Relaxed structures: I4/mmm Pt2Si(112) on P21/c LaTaO4(100)

2 cells of Pt2Si(112) on 1 of LaTaO4(100), with [1-10] along [010]; the film is strained by −0.1% and −4.3% in the plane and +2.6% along its normal. The learned potential PET-MAD placed the film on the substrate, for up to three pairs of terminations. DFT then relaxed up to 6 Å on each side of the interface, with the rest of the substrate held and the rest of the film rigid, and the same atoms of each slab alone.

The interface (12 La, 48 O, 24 Pt, 12 Si and 12 Ta atoms), relaxed in r2SCAN+rVV10:
108
Lattice="5.5612 0 0 0 7.7989 0 0 0 48" pbc="T T F"
O 0.044 1.826 7.245
O 2.738 5.723 7.245
O 2.841 1.549 7.561
O 5.502 5.449 7.56
La 4.105 3.585 7.857
La 4.237 7.484 7.864
Ta 1.314 1.712 8.672
Ta 1.468 5.61 8.673
O 1.811 3.674 8.766
O 0.972 7.573 8.763
O 5.115 2.254 9.694
O 3.227 6.155 9.695
O 2.341 1.475 10.404
O 0.441 5.376 10.405
O 4.637 0.027 11.295
Ta 4.073 1.917 11.313
O 3.706 3.927 11.296
Ta 4.27 5.817 11.315
La 1.271 0.104 12.624
O 5.506 2.197 12.575
La 1.509 4.004 12.624
O 2.836 6.096 12.575
O 2.873 1.884 12.917
O 5.469 5.783 12.917
O 0.092 0.253 14.668
O 2.689 4.153 14.668
La 4.052 2.033 14.961
O 0.056 3.839 15.009
La 4.29 5.932 14.961
O 2.725 7.739 15.009
Ta 1.301 0.177 16.273
O 1.86 2.111 16.278
Ta 1.479 4.077 16.273
O 0.921 6.011 16.278
O 5.09 0.714 17.122
O 3.252 4.613 17.122
O 0.471 3.814 17.929
O 2.31 7.713 17.929
Ta 4.082 0.451 18.778
O 3.702 2.416 18.773
Ta 4.26 4.35 18.778
O 4.64 6.316 18.773
O 5.506 0.688 20.041
O 2.836 4.587 20.041
La 1.509 2.494 20.09
La 1.271 6.394 20.09
O 2.873 0.375 20.383
O 5.469 4.274 20.383
O 2.689 2.643 22.134
O 0.092 6.543 22.134
La 4.052 0.524 22.427
La 4.29 4.423 22.427
O 0.056 2.33 22.476
O 2.725 6.23 22.476
O 1.853 0.589 23.745
Ta 1.31 6.468 23.731
Ta 1.473 2.571 23.752
O 0.926 4.514 23.767
O 3.258 3.089 24.543
O 5.038 7.006 24.557
O 0.403 2.259 25.343
O 2.245 6.264 25.473
O 4.584 4.829 26.235
Ta 4.074 6.774 26.188
O 3.635 0.911 26.278
Ta 4.184 2.873 26.288
O 2.621 3.144 27.316
La 1.417 1.064 27.434
O 5.555 7.003 27.355
La 1.067 4.88 27.638
O 5.39 2.784 27.8
O 2.931 6.669 27.975
Si 3.276 6.749 29.613
Pt 4.67 0.839 30.4
Si 3.27 2.865 30.387
Pt 4.644 4.891 30.432
Pt 2.014 0.833 30.517
Pt 1.988 4.898 30.563
Si 0.435 0.892 32.41
Pt 4.615 2.865 32.447
Si 0.43 4.849 32.437
Pt 1.841 2.862 32.481
Pt 1.84 6.777 32.536
Pt 4.566 6.776 32.487
Pt 1.804 0.931 34.528
Pt 4.624 0.93 34.513
Si 3.22 2.87 34.499
Pt 1.806 4.813 34.527
Pt 4.621 4.816 34.513
Si 3.218 6.775 34.511
Si 0.432 0.924 36.588
Pt 1.84 2.876 36.571
Pt 4.585 2.876 36.572
Si 0.432 4.824 36.588
Pt 1.84 6.775 36.571
Pt 4.585 6.776 36.572
Pt 1.811 0.955 38.612
Pt 4.613 0.954 38.613
Pt 1.811 4.854 38.612
Pt 4.613 4.854 38.613
Si 3.214 2.901 38.711
Si 3.214 6.801 38.711
Si 0.438 0.969 40.748
Pt 1.821 2.918 40.667
Pt 4.62 2.917 40.663
Si 0.438 4.868 40.748
Pt 1.821 6.818 40.667
Pt 4.62 6.817 40.663

The strained slab of I4/mmm Pt2Si(112) alone (24 Pt and 12 Si atoms), relaxed in r2SCAN+rVV10:
36
Lattice="5.5612 0 0 0 7.7989 0 0 0 24" pbc="T T F"
Si 3.207 2.894 6.78
Si 3.207 6.794 6.78
Pt 1.847 0.945 6.914
Pt 4.567 0.945 6.914
Pt 1.847 4.844 6.914
Pt 4.567 4.844 6.914
Si 0.426 0.946 8.874
Pt 1.828 2.895 8.928
Pt 4.586 2.895 8.928
Si 0.426 4.845 8.874
Pt 1.828 6.795 8.928
Pt 4.586 6.795 8.928
Pt 1.798 0.947 10.971
Pt 4.614 0.947 10.972
Si 3.206 2.897 10.953
Pt 1.798 4.846 10.971
Pt 4.614 4.847 10.972
Si 3.206 6.796 10.953
Si 0.425 0.948 13.038
Pt 1.833 2.9 13.022
Pt 4.578 2.9 13.023
Si 0.425 4.848 13.038
Pt 1.833 6.799 13.022
Pt 4.578 6.8 13.023
Pt 1.804 0.979 15.062
Pt 4.607 0.978 15.063
Pt 1.804 4.878 15.062
Pt 4.607 4.878 15.063
Si 3.207 2.925 15.161
Si 3.207 6.825 15.161
Pt 1.815 2.942 17.117
Pt 4.614 2.941 17.113
Pt 1.815 6.842 17.117
Pt 4.614 6.841 17.113
Si 0.432 0.993 17.198
Si 0.432 4.893 17.198
